Relaxed structures from a DFT study of these cases:
- the reaction Ga(NH3)* + NH3(g) → Ga(NH3)2* at a top Ga atom (originally bonded to 5 F) on GaF3(01-12) at its fivefold site
- the reaction Ga(NH3)2* + 3 F* → Ga vacancy + GaF3(NH3)2(g) at a top Ga atom (originally bonded to 5 F) on GaF3(01-12) at its fivefold site
- the reaction Ga* + 3 F* → Ga vacancy + GaF3(g) at a top Ga atom (originally bonded to 5 F) on GaF3(01-12) at its fivefold site
- the reaction Ga* + 3 F* + 2 NH3(g) → Ga vacancy + GaF3(NH3)2(g) at a top Ga atom (originally bonded to 5 F) on GaF3(01-12) at its fivefold site
- the vacancy left by removing a top Ga atom (originally bonded to 5 F) and 3 F on GaF3(01-12) at its fivefold site
- the etch reaction GaF3(s) + 2 NH3(g) → GaF3(NH3)2(g) of bulk GaF3 (R-3c)
- a top Ga atom (originally bonded to 5 F) carrying 1 NH3 on GaF3(01-12) at its fivefold site
- a top Ga atom (originally bonded to 5 F) carrying 2 NH3 on GaF3(01-12) at its fivefold site

They can include metastable forms and reference structures, such as a clean host or a free molecule. Learned potentials proposed many of the starting structures, and made any amorphous part.

A slab (F144Ga48H6N2), relaxed in r2SCAN+rVV10 with the first 56 atoms held:
200
Lattice="14.2072 0 0 0.9766 14.1736 0 0 0 30" pbc="T T F"
F 6.819 0.623 6
F 13.922 0.623 6
F 3.511 4.167 6.001
F 10.614 4.166 6
F 7.306 7.71 6
F 14.411 7.71 6
F 3.999 11.253 6
F 11.103 11.253 6
F 2.131 0.551 7.268
F 9.235 0.551 7.268
F 4.355 1.89 7.332
F 11.459 1.89 7.331
F 5.927 4.095 7.269
F 13.031 4.095 7.268
F 1.047 5.433 7.332
F 8.151 5.433 7.331
F 2.62 7.638 7.269
F 9.723 7.638 7.268
F 4.843 8.977 7.332
F 11.947 8.977 7.331
F 6.415 11.182 7.269
F 13.519 11.181 7.269
F 1.536 12.52 7.332
F 8.639 12.52 7.331
Ga 0.254 0.226 7.605
Ga 7.357 0.226 7.605
Ga 4.05 3.77 7.606
Ga 11.153 3.77 7.605
Ga 0.742 7.313 7.606
Ga 7.846 7.313 7.605
Ga 4.538 10.857 7.606
Ga 11.642 10.857 7.605
Ga 3.792 0.278 8.02
Ga 10.896 0.278 8.02
Ga 0.484 3.821 8.02
Ga 7.588 3.821 8.02
Ga 4.28 7.365 8.02
Ga 11.384 7.365 8.02
Ga 0.973 10.908 8.02
Ga 8.076 10.908 8.02
F 7.137 2.047 8.249
F 14.241 2.047 8.249
F 2.252 3.317 8.225
F 9.355 3.317 8.225
F 3.829 5.591 8.25
F 10.933 5.591 8.249
F 6.048 6.86 8.226
F 13.151 6.86 8.225
F 7.626 9.134 8.249
F 14.729 9.134 8.25
F 2.74 10.403 8.226
F 9.844 10.403 8.225
F 4.318 12.678 8.249
F 11.421 12.678 8.249
F 6.536 13.947 8.225
F 13.639 13.947 8.225
F 4.573 3.436 9.459
F 11.674 3.417 9.455
F 1.251 7.019 9.506
F 8.364 7.007 9.471
F 5.063 10.54 9.463
F 12.158 10.551 9.474
F 1.746 14.071 9.465
F 8.852 14.081 9.466
F 3.404 0.881 9.708
F 10.511 0.861 9.716
F 7.203 4.422 9.704
F 14.299 4.421 9.704
F 3.925 7.989 9.701
F 11.064 7.964 9.72
F 7.705 11.519 9.707
F 14.8 11.498 9.714
F 2.456 4.41 10.846
F 9.56 4.419 10.846
F 4.835 5.777 10.847
F 11.929 5.756 10.809
F 2.941 11.521 10.843
F 5.753 0.899 10.855
F 12.854 0.877 10.862
F 0.993 2.234 10.857
F 8.11 2.248 10.866
F 6.283 7.989 10.851
F 13.416 7.989 10.911
F 1.528 9.326 10.938
F 8.61 9.344 10.903
F 10.056 11.533 10.883
F 5.285 12.884 10.878
F 12.378 12.862 10.946
Ga 0.453 0.461 11.211
Ga 7.558 0.48 11.212
Ga 4.266 4.016 11.201
Ga 11.369 4.016 11.194
Ga 8.083 7.558 11.247
Ga 4.741 11.1 11.209
Ga 11.849 11.069 11.243
Ga 0.987 7.549 11.322
Ga 4.545 7.561 11.449
Ga 4.011 0.482 11.475
Ga 11.11 0.477 11.488
Ga 0.707 4.008 11.453
Ga 7.816 4.024 11.468
Ga 11.662 7.527 11.5
Ga 1.202 11.098 11.48
Ga 8.302 11.119 11.474
F 2.201 0.068 11.835
F 9.301 0.073 11.849
F 3.723 2.31 11.836
F 10.834 2.31 11.839
F 6.006 3.594 11.827
F 13.107 3.594 11.842
F 7.514 5.839 11.825
F 2.767 7.084 11.796
F 9.824 7.108 11.783
F 4.237 9.387 11.841
F 11.332 9.372 11.846
F 6.49 10.701 11.82
F 13.605 10.682 11.844
F 0.902 12.934 11.835
F 7.998 12.954 11.829
F 0.435 5.808 11.862
F 7.176 1.133 12.981
F 14.277 1.108 12.984
F 3.872 4.654 12.971
F 10.98 4.671 12.969
F 7.712 8.16 13.025
F 4.33 11.757 12.967
F 0.787 8.078 13.136
F 11.474 11.634 13.062
F 4.537 0.159 13.242
F 1.224 3.583 13.214
F 8.358 3.664 13.225
F 12.206 7.134 13.164
F 5.147 7.202 13.185
F 1.736 10.82 13.244
F 8.84 10.852 13.233
F 11.644 0.156 13.257
F 10.071 8.277 14.219
F 3.115 8.17 14.334
F 6.696 11.801 14.32
F 6.258 4.615 14.406
F 1.661 5.851 14.369
F 8.651 5.995 14.354
F 2.443 1.055 14.455
F 9.561 1.08 14.459
F 4.853 2.474 14.462
F 11.927 2.496 14.501
F 13.345 4.621 14.546
F 5.378 9.6 14.47
F 13.772 11.511 14.51
F 1.99 13.089 14.477
F 9.11 13.145 14.515
H 13.246 7.206 14.571
Ga 4.928 11.393 14.65
Ga 0.646 0.711 14.668
Ga 7.751 0.771 14.674
Ga 4.469 4.274 14.651
Ga 11.532 4.307 14.653
Ga 8.273 7.8 14.769
Ga 11.963 11.291 14.782
Ga 1.022 4.182 15.02
Ga 8.064 4.295 15.046
Ga 1.419 7.68 14.957
Ga 4.848 7.811 14.993
Ga 4.258 0.72 15.091
Ga 11.353 0.706 15.093
F 12.168 9.459 15.067
Ga 1.428 11.318 15.09
Ga 8.433 11.399 15.059
F 7.965 9.572 15.298
F 6.111 0.315 15.386
F 13.213 0.282 15.383
F 7.609 2.44 15.434
F 2.856 3.771 15.41
F 9.922 3.865 15.396
F 4.294 5.954 15.411
F 6.608 7.304 15.378
N 13.787 7.264 15.441
F 1.065 9.509 15.431
F 3.316 10.919 15.389
F 4.769 13.053 15.446
F 0.503 2.394 15.455
F 11.34 6.024 15.467
F 10.267 10.972 15.482
F 11.888 13.012 15.451
Ga 11.005 7.896 15.754
H 13.73 6.385 15.952
H 13.444 8.007 16.044
F 9.272 7.609 16.394
F 0.663 4.853 16.632
F 11.009 1.249 16.712
F 3.888 1.298 16.693
F 7.688 4.853 16.652
F 4.514 8.329 16.658
F 1.094 11.912 16.699
F 7.967 11.92 16.659
N 2.035 7.354 16.856
H 3.012 7.643 17.008
H 1.91 6.375 17.109
F 11.867 8.105 17.249
H 1.466 7.909 17.49
